Relaxed point defects in SbV5Zn6Li5NaO24 (P1)

Each is one defect in a periodic cell, named by the atoms that it adds and removes. Nearby atoms may have rearranged, and its site needn't be the most stable one. Unless it was free, the lattice is the bulk crystal's, which may come from another functional.

One O vacancy (Li10Na2O47Sb2V10Zn12), relaxed in PBEsol:
83
Lattice="-6.0622 -8.4717 -0.0423 -6.1461 3.7368 -7.5644 -6.8867 2.6637 -22.6652" pbc="T T T"
O -16.91 -3.099 -27.591
Na -14.863 1.076 -27.042
Zn -15.436 -2.025 -26.917
V -12.337 5.1 -26.758
O -12.209 3.583 -25.954
O -15.516 -1.241 -25.137
O -13.97 1.075 -25.067
O -12.732 -1.306 -24.555
V -14.187 -0.448 -24.335
Li -12.425 -3.045 -23.741
Zn -9.444 4.093 -23.481
O -11.127 5.004 -23.253
V -10.098 0.852 -23.145
O -14.075 -3.317 -22.75
O -14.476 -0.157 -22.662
O -9.546 2.361 -22.563
O -10.966 -2.853 -22.393
O -11.439 0.347 -22.212
Li -13.171 1.238 -21.924
Zn -11.318 -1.329 -21.248
Sb -14.378 -2.684 -20.994
Li -8.982 2.496 -20.621
O -7.437 1.226 -20.394
O -12.942 -1.702 -20.267
O -14.553 -4.252 -19.939
O -10.062 -0.967 -19.794
O -10.357 1.77 -19.46
V -10.262 0.276 -18.629
Li -13.185 -1.08 -18.443
Zn -13.911 -4.395 -18.123
O -6.489 2.644 -18.098
O -11.736 0.04 -17.785
O -8.97 0.308 -17.502
O -13.239 -2.756 -17.299
Zn -7.418 -0.815 -17.182
O -9.332 3.433 -16.98
Li -11.146 -5.469 -16.672
Li -9.082 1.709 -16.047
V -12.785 -2.815 -15.635
O -11.487 -3.935 -15.46
O -6.912 -0.773 -15.343
O -12.298 -1.291 -15.043
O -7.521 1.92 -14.813
V -6.306 0.714 -14.732
Zn -10.075 -3.823 -14.158
Zn -8.056 3.417 -13.689
O -9.856 -5.502 -13.236
Li -11.68 -1.078 -13.112
O -5.813 0.41 -13.139
O -10.095 -2.352 -12.895
O -7.36 -2.014 -12.471
O -12.833 -4.637 -12.297
Na -5.409 2.169 -11.932
Zn -5.87 -0.993 -11.798
V -8.869 -2.245 -11.694
O -8.714 -3.731 -10.835
O -9.172 -0.943 -10.616
O -11.645 -3.421 -10.023
O -5.96 -0.185 -10.019
O -4.36 2.091 -10.008
Zn -10.07 -4.517 -9.732
Li -7.78 -0.695 -9.158
V -4.62 0.6 -9.242
Zn -5.921 -3.289 -8.352
O -7.643 -2.379 -8.102
O -9.575 -4.454 -7.868
O -8.09 0.745 -7.84
O -4.926 0.976 -7.576
O -4.571 -2.223 -7.528
O -7.972 -7.116 -7.153
V -8.993 -2.98 -7.215
Li -9.648 -6.171 -6.85
Zn -6.622 1.006 -6.677
Sb -5.132 -1.408 -5.864
O -8.549 -3.277 -5.604
O -3.48 -0.741 -5.146
O -5.28 -3.032 -4.79
O -6.888 -5.642 -4.389
V -6.813 -7.144 -3.571
Li -3.597 -0.115 -3.353
Zn -4.432 -3.278 -3.101
O -2.222 1.086 -2.672
O -3.661 -1.739 -2.127
